Relaxed structures: Pm-3m CuAu3(100) on Fm-3m HfN(100)

5 cells of CuAu3(100) on 8 of HfN(100), with [02-1] along [001]; the film is strained by +1.0% and +1.0% in the plane and −1.3% along its normal. The learned potential PET-MAD placed the film on the substrate, for up to three pairs of terminations. DFT then relaxed up to 6 Å on each side of the interface, with the rest of the substrate held and the rest of the film rigid, and the same atoms of each slab alone.

The interface (45 Au, 15 Cu, 48 Hf and 48 N atoms), relaxed in r2SCAN+rVV10:
156
Lattice="6.3839 6.3839 0 -6.3839 6.3839 0 0 0 38.4" pbc="T T F"
N -3.185 3.192 7.286
N 0.007 3.192 7.286
N -6.377 6.384 7.286
N -3.185 6.384 7.286
N 0.007 6.384 7.286
N 3.198 6.384 7.286
N -3.185 9.576 7.286
N 0.007 9.576 7.286
Hf -1.591 1.596 7.487
Hf -4.783 4.788 7.487
Hf -1.591 4.788 7.487
Hf 1.601 4.788 7.487
Hf -4.783 7.98 7.487
Hf -1.591 7.98 7.487
Hf 1.601 7.98 7.487
Hf -1.591 11.172 7.487
N -1.592 1.595 9.625
Hf -3.19 3.191 9.646
Hf 0.002 3.191 9.646
N -4.784 4.787 9.625
N -1.592 4.787 9.625
N 1.6 4.787 9.625
Hf -6.382 6.383 9.646
Hf -3.19 6.383 9.646
Hf 0.002 6.383 9.646
Hf 3.194 6.383 9.646
N -4.784 7.979 9.625
N -1.592 7.979 9.625
N 1.6 7.979 9.625
Hf -3.19 9.575 9.646
Hf 0.002 9.575 9.646
N -1.592 11.171 9.625
N 0 0 11.898
Hf -1.596 1.596 11.898
Hf 1.596 1.596 11.898
N -3.192 3.192 11.898
N 0 3.192 11.898
N 3.192 3.192 11.898
Hf -4.788 4.788 11.898
Hf -1.596 4.788 11.898
Hf 1.596 4.788 11.898
Hf 4.788 4.788 11.898
N -3.192 6.384 11.898
N 0 6.384 11.898
N 3.192 6.384 11.898
Hf -1.596 7.98 11.898
Hf 1.596 7.98 11.898
N 0 9.576 11.898
N -1.595 1.6 14.088
N 1.597 1.598 14.079
N -4.787 4.788 14.087
N -1.595 4.788 14.102
N 1.594 4.79 14.086
N 4.788 4.789 14.091
N -1.596 7.981 14.088
N 1.597 7.981 14.08
Hf -3.187 3.199 14.196
Hf -0.005 3.195 14.194
Hf -3.186 6.381 14.197
Hf -0.001 6.381 14.194
Hf 3.193 6.382 14.183
Hf 6.379 6.385 14.183
Hf -3.189 9.577 14.184
Hf 0 9.583 14.184
Hf -4.806 4.809 16.385
Hf -1.589 4.798 16.385
Hf 1.617 4.781 16.383
Hf 4.789 4.794 16.387
Hf -4.792 7.971 16.378
Hf -1.579 8 16.385
Hf 1.596 7.988 16.379
Hf 4.776 7.957 16.385
N -3.188 3.208 16.515
N -0.008 3.189 16.516
N -3.178 6.388 16.534
N 0.008 6.381 16.536
N 3.182 6.38 16.541
N 6.371 6.391 16.548
N -3.186 9.564 16.529
N 0.007 9.593 16.536
N -4.783 7.978 18.524
N 1.607 8.007 18.525
N 1.608 4.732 18.567
N -4.802 4.836 18.574
N 4.747 4.774 18.564
N -1.532 8.008 18.572
N 4.743 7.972 18.586
Hf 0.039 3.206 18.736
N -1.574 4.798 18.717
Hf 3.208 9.542 18.735
Hf 3.143 6.347 18.836
Hf -3.231 6.369 18.768
Hf 0.003 6.439 18.769
Hf -3.164 9.513 18.792
Hf 0.056 9.634 18.819
Hf -0.032 0.065 18.873
Cu -1.511 4.878 21.043
Au -1.182 11.311 21.149
Au 1.296 6.308 21.215
Au -2.836 7.52 21.23
Au 0.029 2.274 21.281
Au 2.435 9.842 21.3
Cu -5.189 6.183 21.448
Cu 3.81 7.396 21.42
Cu 2.487 3.593 21.467
Cu -0.014 8.776 21.48
Au -0.728 6.777 23.143
Au -1.964 2.998 23.239
Au 0.533 4.284 23.204
Au -3.226 5.52 23.211
Au 3.138 5.494 23.246
Au 5.661 6.811 23.322
Au -1.953 9.358 23.253
Au 0.599 10.656 23.345
Au -4.542 8.092 23.449
Au 1.859 8.058 23.434
Cu -1.335 4.905 25.222
Cu -0.075 8.695 25.249
Au -0.106 2.37 25.276
Cu 2.479 3.634 25.252
Au 1.188 6.114 25.256
Cu -5.155 6.163 25.277
Au -2.553 7.428 25.255
Cu 3.77 7.442 25.271
Au 2.525 10.035 25.274
Au -1.356 11.262 25.273
Au -1.978 2.974 27.239
Au 0.575 4.25 27.239
Au -3.255 5.527 27.239
Au 3.13 5.528 27.239
Au -0.701 6.805 27.239
Au 5.682 6.804 27.239
Au -4.531 8.082 27.239
Au 1.852 8.081 27.239
Au -1.978 9.357 27.239
Au 0.576 10.635 27.239
Au -0.063 2.335 29.2
Cu 2.492 3.615 29.247
Cu -1.339 4.892 29.247
Cu -5.169 6.169 29.247
Au 1.214 6.165 29.2
Au -2.616 7.442 29.2
Cu 3.768 7.445 29.247
Cu -0.062 8.722 29.247
Au 2.491 9.996 29.2
Au -1.34 11.272 29.2
Au -1.976 2.974 31.148
Au 0.577 4.25 31.15
Au -3.253 5.526 31.15
Au 3.131 5.528 31.148
Au -0.699 6.805 31.148
Au 5.684 6.803 31.15
Au -4.53 8.081 31.148
Au 1.854 8.08 31.15
Au -1.976 9.357 31.15
Au 0.577 10.635 31.148

The strained slab of Pm-3m CuAu3(100) alone (45 Au and 15 Cu atoms), relaxed in r2SCAN+rVV10:
60
Lattice="6.3839 6.3839 0 -6.3839 6.3839 0 0 0 23.04" pbc="T T F"
Au -0.059 2.344 6.588
Au 1.218 6.174 6.588
Au -2.613 7.451 6.588
Au 2.494 10.004 6.588
Au -1.336 11.281 6.588
Cu 2.494 3.621 6.791
Cu -1.336 4.898 6.791
Cu -5.166 6.175 6.791
Cu 3.771 7.451 6.791
Cu -0.059 8.728 6.791
Au -1.974 2.982 8.591
Au 0.579 4.259 8.591
Au -3.251 5.536 8.591
Au 3.133 5.536 8.591
Au -0.697 6.813 8.591
Au 5.686 6.812 8.591
Au -4.528 8.089 8.591
Au 1.856 8.089 8.591
Au -1.974 9.366 8.591
Au 0.579 10.643 8.591
Cu 2.494 3.621 10.548
Cu -1.336 4.898 10.548
Cu -5.166 6.175 10.548
Cu 3.771 7.451 10.548
Cu -0.059 8.728 10.548
Au -0.059 2.344 10.584
Au 1.218 6.174 10.584
Au -2.612 7.451 10.584
Au 2.495 10.004 10.584
Au -1.336 11.281 10.584
Au -1.973 2.983 12.552
Au 0.58 4.259 12.551
Au -3.251 5.535 12.551
Au 3.134 5.536 12.552
Au -0.696 6.813 12.552
Au 5.687 6.812 12.551
Au -4.527 8.09 12.552
Au 1.856 8.089 12.551
Au -1.974 9.366 12.551
Au 0.58 10.643 12.552
Au -0.058 2.343 14.512
Au 1.218 6.174 14.512
Au -2.612 7.45 14.512
Au 2.495 10.004 14.512
Au -1.335 11.281 14.512
Cu 2.496 3.623 14.559
Cu -1.334 4.9 14.559
Cu -5.165 6.177 14.559
Cu 3.773 7.454 14.559
Cu -0.058 8.73 14.559
Au -1.972 2.982 16.461
Au 0.582 4.258 16.462
Au -3.249 5.535 16.462
Au 3.135 5.536 16.461
Au -0.695 6.813 16.461
Au 5.689 6.811 16.462
Au -4.525 8.09 16.461
Au 1.858 8.088 16.462
Au -1.972 9.365 16.462
Au 0.582 10.643 16.461

The interface (45 Au, 15 Cu, 48 Hf and 48 N atoms), relaxed in r2SCAN+rVV10:
156
Lattice="6.3839 6.3839 0 -6.3839 6.3839 0 0 0 38.4" pbc="T T F"
N -3.185 3.192 7.176
N 0.007 3.192 7.176
N -6.377 6.384 7.176
N -3.185 6.384 7.176
N 0.007 6.384 7.176
N 3.198 6.384 7.176
N -3.185 9.576 7.176
N 0.007 9.576 7.176
Hf -1.591 1.596 7.377
Hf -4.783 4.788 7.377
Hf -1.591 4.788 7.377
Hf 1.601 4.788 7.377
Hf -4.783 7.98 7.377
Hf -1.591 7.98 7.377
Hf 1.601 7.98 7.377
Hf -1.591 11.172 7.377
N -1.592 1.595 9.515
Hf -3.19 3.191 9.537
Hf 0.002 3.191 9.537
N -4.784 4.787 9.515
N -1.592 4.787 9.515
N 1.6 4.787 9.515
Hf -6.382 6.383 9.537
Hf -3.19 6.383 9.537
Hf 0.002 6.383 9.537
Hf 3.194 6.383 9.537
N -4.784 7.979 9.515
N -1.592 7.979 9.515
N 1.6 7.979 9.515
Hf -3.19 9.575 9.537
Hf 0.002 9.575 9.537
N -1.592 11.171 9.515
N 0 0 11.789
Hf -1.596 1.596 11.789
Hf 1.596 1.596 11.789
N -3.192 3.192 11.789
N 0 3.192 11.789
N 3.192 3.192 11.789
Hf -4.788 4.788 11.789
Hf -1.596 4.788 11.789
Hf 1.596 4.788 11.789
Hf 4.788 4.788 11.789
N -3.192 6.384 11.789
N 0 6.384 11.789
N 3.192 6.384 11.789
Hf -1.596 7.98 11.789
Hf 1.596 7.98 11.789
N 0 9.576 11.789
N 1.596 1.595 13.981
N -4.784 4.79 13.98
N -1.597 4.79 13.981
N 1.597 4.789 13.981
N 4.786 4.792 13.98
N -1.6 7.979 13.98
N 1.597 7.976 13.98
N 4.786 7.98 13.981
Hf 0 0 14.08
Hf -3.192 3.192 14.08
Hf 0 3.192 14.062
Hf 3.192 3.192 14.08
Hf -3.192 6.384 14.079
Hf -0.001 6.384 14.08
Hf 3.192 6.384 14.079
Hf 0 9.576 14.073
Hf -1.581 1.611 16.281
Hf 1.581 1.612 16.281
Hf -1.583 4.773 16.281
Hf 1.58 4.774 16.281
Hf -1.587 7.987 16.277
Hf 1.588 7.991 16.277
Hf -1.59 11.162 16.277
Hf 1.585 11.166 16.277
N -3.193 3.194 16.418
N -0.001 3.193 16.439
N 3.192 3.191 16.418
N -3.193 6.385 16.399
N 0.001 6.385 16.418
N 3.191 6.385 16.399
N 6.382 6.384 16.418
N -0.001 9.577 16.456
N -4.765 4.787 18.456
N -1.591 4.81 18.454
N 1.617 4.783 18.454
N 4.789 4.812 18.456
N -4.794 7.959 18.453
N -1.62 7.982 18.456
N 1.594 7.957 18.455
N 4.766 7.986 18.454
Hf -3.193 6.385 18.626
Hf 3.191 6.384 18.626
Hf 0 0.005 18.674
Hf -3.188 3.191 18.674
Hf 3.188 3.193 18.674
Hf -0.002 6.382 18.674
Hf 0 9.577 18.801
Hf 0 3.193 18.912
Au -0.541 1.255 21.243
Au 1.948 2.658 21.244
Au -1.943 3.743 21.243
Au 0.544 5.146 21.244
Au -0.638 7.693 21.24
Au 1.895 8.944 21.241
Au -1.89 10.225 21.241
Au 0.643 11.478 21.242
Au -3.19 6.393 21.379
Au 3.193 6.392 21.379
Au 0.003 3.201 23.262
Au -3.826 4.456 23.289
Cu 2.558 4.482 23.308
Cu -1.279 5.758 23.307
Au 5.131 5.756 23.288
Cu -5.101 7.029 23.308
Au 1.256 7.03 23.289
Au -2.552 8.33 23.289
Cu 3.83 8.304 23.307
Cu 0.002 9.586 23.283
Au -0.627 1.287 25.256
Au 1.917 2.572 25.256
Au -1.912 3.83 25.256
Au 0.63 5.116 25.256
Au -3.19 6.393 25.251
Au 3.194 6.393 25.251
Au -0.641 7.677 25.261
Au 1.91 8.942 25.261
Au -1.906 10.229 25.261
Au 0.646 11.493 25.261
Au 0.004 3.201 27.23
Au -3.827 4.478 27.23
Cu 2.553 4.479 27.248
Cu -1.278 5.756 27.248
Au 5.111 5.755 27.23
Cu -5.108 7.032 27.248
Au 1.28 7.031 27.23
Au -2.55 8.308 27.23
Cu 3.829 8.309 27.248
Cu -0.001 9.586 27.248
Au -0.634 1.285 29.221
Au 1.92 2.561 29.221
Au -1.91 3.838 29.221
Au 0.642 5.115 29.221
Au -3.188 6.392 29.221
Au 3.197 6.392 29.221
Au -0.633 7.668 29.221
Au 1.919 8.945 29.221
Au -1.911 10.222 29.221
Au 0.644 11.499 29.221
Cu 2.559 4.478 31.016
Cu -1.271 5.755 31.016
Cu -5.101 7.032 31.016
Cu 3.836 8.309 31.016
Cu 0.006 9.585 31.016
Au 0.004 3.199 31.242
Au -3.826 4.476 31.242
Au 5.111 5.753 31.242
Au 1.281 7.03 31.242
Au -2.549 8.306 31.242

The strained slab of Pm-3m CuAu3(100) alone (45 Au and 15 Cu atoms), relaxed in r2SCAN+rVV10:
60
Lattice="6.3839 6.3839 0 -6.3839 6.3839 0 0 0 23.04" pbc="T T F"
Au -0.635 1.287 6.571
Au 1.918 2.564 6.571
Au -1.912 3.841 6.57
Au 0.642 5.117 6.571
Au -3.189 6.394 6.571
Au 3.195 6.394 6.57
Au -0.635 7.671 6.57
Au 1.918 8.948 6.571
Au -1.912 10.224 6.571
Au 0.642 11.502 6.571
Au 0.003 3.202 8.506
Au -3.827 4.479 8.506
Cu 2.556 4.48 8.465
Cu -1.274 5.757 8.465
Au 5.11 5.756 8.506
Cu -5.105 7.034 8.465
Au 1.28 7.032 8.506
Au -2.551 8.309 8.506
Cu 3.833 8.311 8.465
Cu 0.002 9.588 8.465
Au -0.636 1.288 10.478
Au 1.918 2.564 10.478
Au -1.912 3.841 10.478
Au 0.64 5.118 10.478
Au -3.19 6.395 10.478
Au 3.195 6.394 10.478
Au -0.635 7.671 10.478
Au 1.917 8.948 10.478
Au -1.913 10.225 10.478
Au 0.641 11.502 10.478
Au 0.004 3.202 12.449
Au -3.826 4.479 12.449
Au 5.112 5.756 12.449
Au 1.281 7.032 12.449
Au -2.549 8.309 12.449
Cu 2.553 4.48 12.468
Cu -1.277 5.757 12.468
Cu -5.107 7.034 12.468
Cu 3.83 8.31 12.468
Cu 0 9.587 12.468
Au -0.634 1.286 14.441
Au 1.921 2.562 14.44
Au -1.909 3.839 14.44
Au 0.643 5.116 14.441
Au -3.187 6.393 14.441
Au 3.198 6.393 14.44
Au -0.632 7.67 14.44
Au 1.92 8.946 14.441
Au -1.91 10.223 14.441
Au 0.644 11.5 14.44
Cu 2.56 4.479 16.235
Cu -1.27 5.756 16.235
Cu -5.101 7.033 16.235
Cu 3.837 8.31 16.235
Cu 0.007 9.586 16.235
Au 0.005 3.2 16.462
Au -3.825 4.477 16.462
Au 5.112 5.754 16.462
Au 1.282 7.031 16.462
Au -2.549 8.307 16.462
